Relaxed structures: Pnma TiSi(210) on P63mc AlN(10-10)

1 cell of TiSi(210) on 3 of AlN(10-10), with [001] along [0001]; the film is strained by −0.3% and −4.5% in the plane and +0.7% along its normal. The learned potential PET-MAD placed the film on the substrate, for up to three pairs of terminations. DFT then relaxed up to 6 Å on each side of the interface, with the rest of the substrate held and the rest of the film rigid, and the same atoms of each slab alone.

The interface (42 Al, 42 N, 20 Si and 20 Ti atoms), relaxed in r2SCAN+rVV10:
124
Lattice="0 4.9718 0 -9.3047 0 0 0 0 43.2" pbc="T T F"
N -6.205 3.088 6.825
N -3.103 3.088 6.825
N -0.002 3.088 6.825
Al -6.206 4.838 7.021
Al -3.104 4.838 7.021
Al -0.003 4.838 7.021
Al -7.755 2.504 7.591
Al -4.653 2.504 7.591
Al -1.552 2.504 7.591
N -7.756 0.605 7.654
N -4.655 0.605 7.654
N -1.553 0.605 7.654
N -7.755 3.065 9.464
N -4.654 3.065 9.464
N -1.552 3.065 9.464
Al -7.755 4.949 9.5
Al -4.654 4.949 9.5
Al -1.552 4.949 9.5
Al -6.204 2.49 10.347
Al -3.103 2.49 10.347
Al -0.001 2.49 10.347
N -6.205 0.586 10.351
N -3.103 0.586 10.351
N -0.002 0.586 10.351
N -6.203 3.066 12.145
N -3.102 3.066 12.145
N 0 3.066 12.145
Al -6.203 4.963 12.145
Al -3.102 4.963 12.145
Al 0 4.963 12.145
N -7.754 0.58 13.04
N -4.652 0.58 13.04
N -1.551 0.58 13.04
Al -7.754 2.478 13.04
Al -4.652 2.478 13.04
Al -1.551 2.478 13.04
N -7.754 3.066 14.831
N -4.652 3.066 14.831
N -1.551 3.066 14.831
Al -7.754 4.963 14.831
Al -4.652 4.963 14.831
Al -1.551 4.963 14.831
N -6.203 0.58 15.726
N -3.102 0.58 15.726
N 0 0.58 15.726
Al -6.203 2.478 15.726
Al -3.102 2.478 15.726
Al 0 2.478 15.726
N -6.203 3.066 17.517
N -3.102 3.066 17.517
N 0 3.066 17.517
Al -6.203 4.963 17.517
Al -3.102 4.963 17.517
Al 0 4.963 17.517
N -7.754 0.58 18.412
N -4.652 0.58 18.412
N -1.551 0.58 18.412
Al -7.754 2.478 18.412
Al -4.652 2.478 18.412
Al -1.551 2.478 18.412
Al -1.552 0 20.217
N -7.762 3.067 20.207
N -4.653 3.062 20.195
N -1.549 3.069 20.216
Al -7.76 4.964 20.202
Al -4.639 4.957 20.198
N -9.299 0.592 21.108
N -6.196 0.575 21.062
N -3.105 0.574 21.109
Al -6.204 2.464 21.08
Al -3.111 2.469 21.1
Al 0.001 2.488 21.12
Al -6.172 4.94 22.829
Al -3.088 0.001 22.943
Al -0.021 0.037 22.92
N -9.299 3.114 22.941
N -6.205 3.059 22.863
N -3.145 3.071 22.887
N -7.707 0.599 23.697
Al -1.576 2.48 23.746
N -4.673 0.562 23.76
N -1.547 0.658 23.756
Al -4.693 2.444 23.8
Al -7.733 2.505 23.837
Si -7.264 0.143 25.417
Ti -4.758 0.178 25.769
Si -2.509 3.878 25.798
Ti -0.087 3.846 26.102
Ti -2.028 1.295 26.368
Si -4.262 2.548 26.416
Si -8.879 1.447 26.492
Ti -6.757 2.757 26.501
Si -5.119 3.99 28.148
Si -0.462 0.083 28.231
Ti -7.3 0.167 28.331
Ti -2.659 3.848 28.373
Ti -4.595 1.402 28.811
Ti -9.253 2.642 28.839
Si -2.148 1.476 28.977
Si -6.779 2.561 29.005
Si -3.042 0.065 30.629
Si -7.69 3.993 30.626
Ti -0.583 0.155 30.779
Ti -5.237 3.903 30.778
Ti -7.166 1.409 31.268
Ti -2.511 2.635 31.267
Si -4.707 1.501 31.422
Si -0.061 2.557 31.418
Si -5.579 0.033 33.035
Si -0.927 4.022 33.035
Ti -3.135 0.173 33.22
Ti -7.787 3.877 33.221
Ti -0.401 1.429 33.737
Ti -5.054 2.623 33.737
Si -7.25 1.442 33.822
Si -2.598 2.611 33.821
Ti -5.628 0.158 35.547
Ti -0.977 3.896 35.547
Si -8.104 0.134 35.7
Si -3.452 3.921 35.703
Ti -2.916 1.383 35.961
Ti -7.568 2.672 35.961
Si -0.506 1.511 36.457
Si -5.158 2.543 36.46

The strained slab of Pnma TiSi(210) alone (20 Si and 20 Ti atoms), relaxed in r2SCAN+rVV10:
40
Lattice="0 4.9718 0 -9.3047 0 0 0 0 24" pbc="T T F"
Si -7.174 0.036 6.575
Si -2.522 3.99 6.574
Ti -4.766 0.171 7.045
Ti -0.114 3.855 7.044
Si -8.886 1.429 7.286
Si -4.234 2.596 7.287
Ti -2.05 1.395 7.464
Ti -6.703 2.631 7.465
Si -0.445 0.126 9.175
Si -5.097 3.9 9.176
Ti -7.288 0.14 9.292
Ti -2.635 3.886 9.292
Ti -4.576 1.367 9.785
Ti -9.228 2.659 9.783
Si -2.123 1.506 9.984
Si -6.774 2.52 9.986
Si -3.007 0.048 11.598
Si -7.66 3.976 11.598
Ti -0.548 0.142 11.754
Ti -5.202 3.891 11.753
Ti -7.13 1.397 12.243
Ti -2.476 2.623 12.242
Si -4.672 1.488 12.397
Si -0.025 2.545 12.393
Si -5.543 0.02 14.01
Si -0.892 4.009 14.011
Ti -3.099 0.16 14.195
Ti -7.752 3.865 14.197
Ti -0.366 1.417 14.712
Ti -5.018 2.611 14.712
Si -7.215 1.429 14.797
Si -2.563 2.599 14.796
Ti -5.593 0.146 16.523
Ti -0.942 3.884 16.522
Si -8.069 0.122 16.676
Si -3.417 3.908 16.678
Ti -2.881 1.371 16.936
Ti -7.532 2.66 16.936
Si -0.471 1.499 17.432
Si -5.122 2.531 17.435
